Relaxed point defects in VTe4 (P4/mcc)

Each is one defect in a periodic cell, named by the atoms that it adds and removes. Nearby atoms may have rearranged, and its site needn't be the most stable one. Unless it was free, the lattice is the bulk crystal's, which may come from another functional.

One interstitial C atom (CTe64V16, net moment 1 μB), relaxed in r2SCAN+rVV10 with the lattice free:
81
Lattice="0.0342 0.0022 14.2916 12.8233 -0.0076 -7.1104 -12.8126 12.8154 14.2582" pbc="T T T"
Te 8.41 0.871 -3.569
Te 4.394 0.933 0.001
Te 10.796 0.879 0.031
Te 7.353 2.03 0.029
Te 5.55 4.368 0.032
V 6.413 0.008 1.804
V 12.831 -0.007 1.812
V 6.413 6.39 1.883
Te 5.464 2.101 3.484
Te 2.029 0.899 3.552
Te 8.431 0.877 3.627
Te -0.919 2.012 3.56
Te 7.333 4.348 3.589
Te 0.879 4.357 3.559
Te 4.358 5.488 3.598
Te 2.024 7.293 3.558
V 6.227 0.055 5.239
V 0.006 6.39 5.343
V 6.428 6.393 5.336
Te 0.884 2.035 7.13
Te 7.274 2.023 7.061
Te -0.903 4.376 7.137
Te 5.514 4.39 7.132
Te -4.381 5.527 7.138
Te 2.041 5.477 7.133
Te -2.006 7.302 7.141
Te 4.41 7.282 7.131
Te 0.976 8.363 7.138
Te -0.746 10.724 7.125
Te 10.866 0.847 7.187
Te 4.331 0.924 7.156
V 0.019 6.388 8.932
Te 2.063 0.902 10.688
Te -0.885 2.022 10.714
Te 5.587 1.992 10.682
Te 0.914 4.369 10.715
Te 7.344 4.376 10.693
Te -2.026 5.509 10.71
Te 4.431 5.482 10.706
Te -4.354 7.326 10.706
Te 2.073 7.276 10.711
Te -7.343 8.43 10.719
Te -0.87 8.422 10.708
Te -5.549 10.773 10.749
Te 0.912 10.766 10.717
Te -2.01 11.901 10.723
V 0.021 6.401 12.493
V 6.441 6.391 12.498
V -6.403 12.81 12.543
V 0.012 12.803 12.497
Te -4.354 5.483 14.232
Te -5.485 8.441 14.233
Te -10.732 11.935 14.246
Te 0.91 2.04 14.276
Te -0.887 4.386 14.28
Te 2.052 5.506 14.287
Te -2.012 7.293 14.278
Te 4.419 7.274 14.316
Te 0.925 8.423 14.28
Te -7.306 10.775 14.291
Te -0.876 10.765 14.288
Te -4.359 11.893 14.301
V -6.375 6.405 15.988
V -12.79 12.802 16.036
V 0.024 6.4 16.071
Te -4.363 7.308 17.815
Te -7.27 8.433 17.816
Te 0.946 10.785 17.838
Te -8.504 11.891 17.751
Te -2.007 5.515 17.852
Te -0.859 8.435 17.86
Te -5.49 10.807 17.869
Te -1.999 11.903 17.886
C -5.748 12.276 21.223
Te -5.485 8.378 21.415
Te -7.307 10.702 21.364
Te -10.794 11.93 21.392
Te -3.863 11.501 21.827
V -6.286 12.728 23.086
Te -8.368 11.936 24.959
V -12.756 12.81 26.743
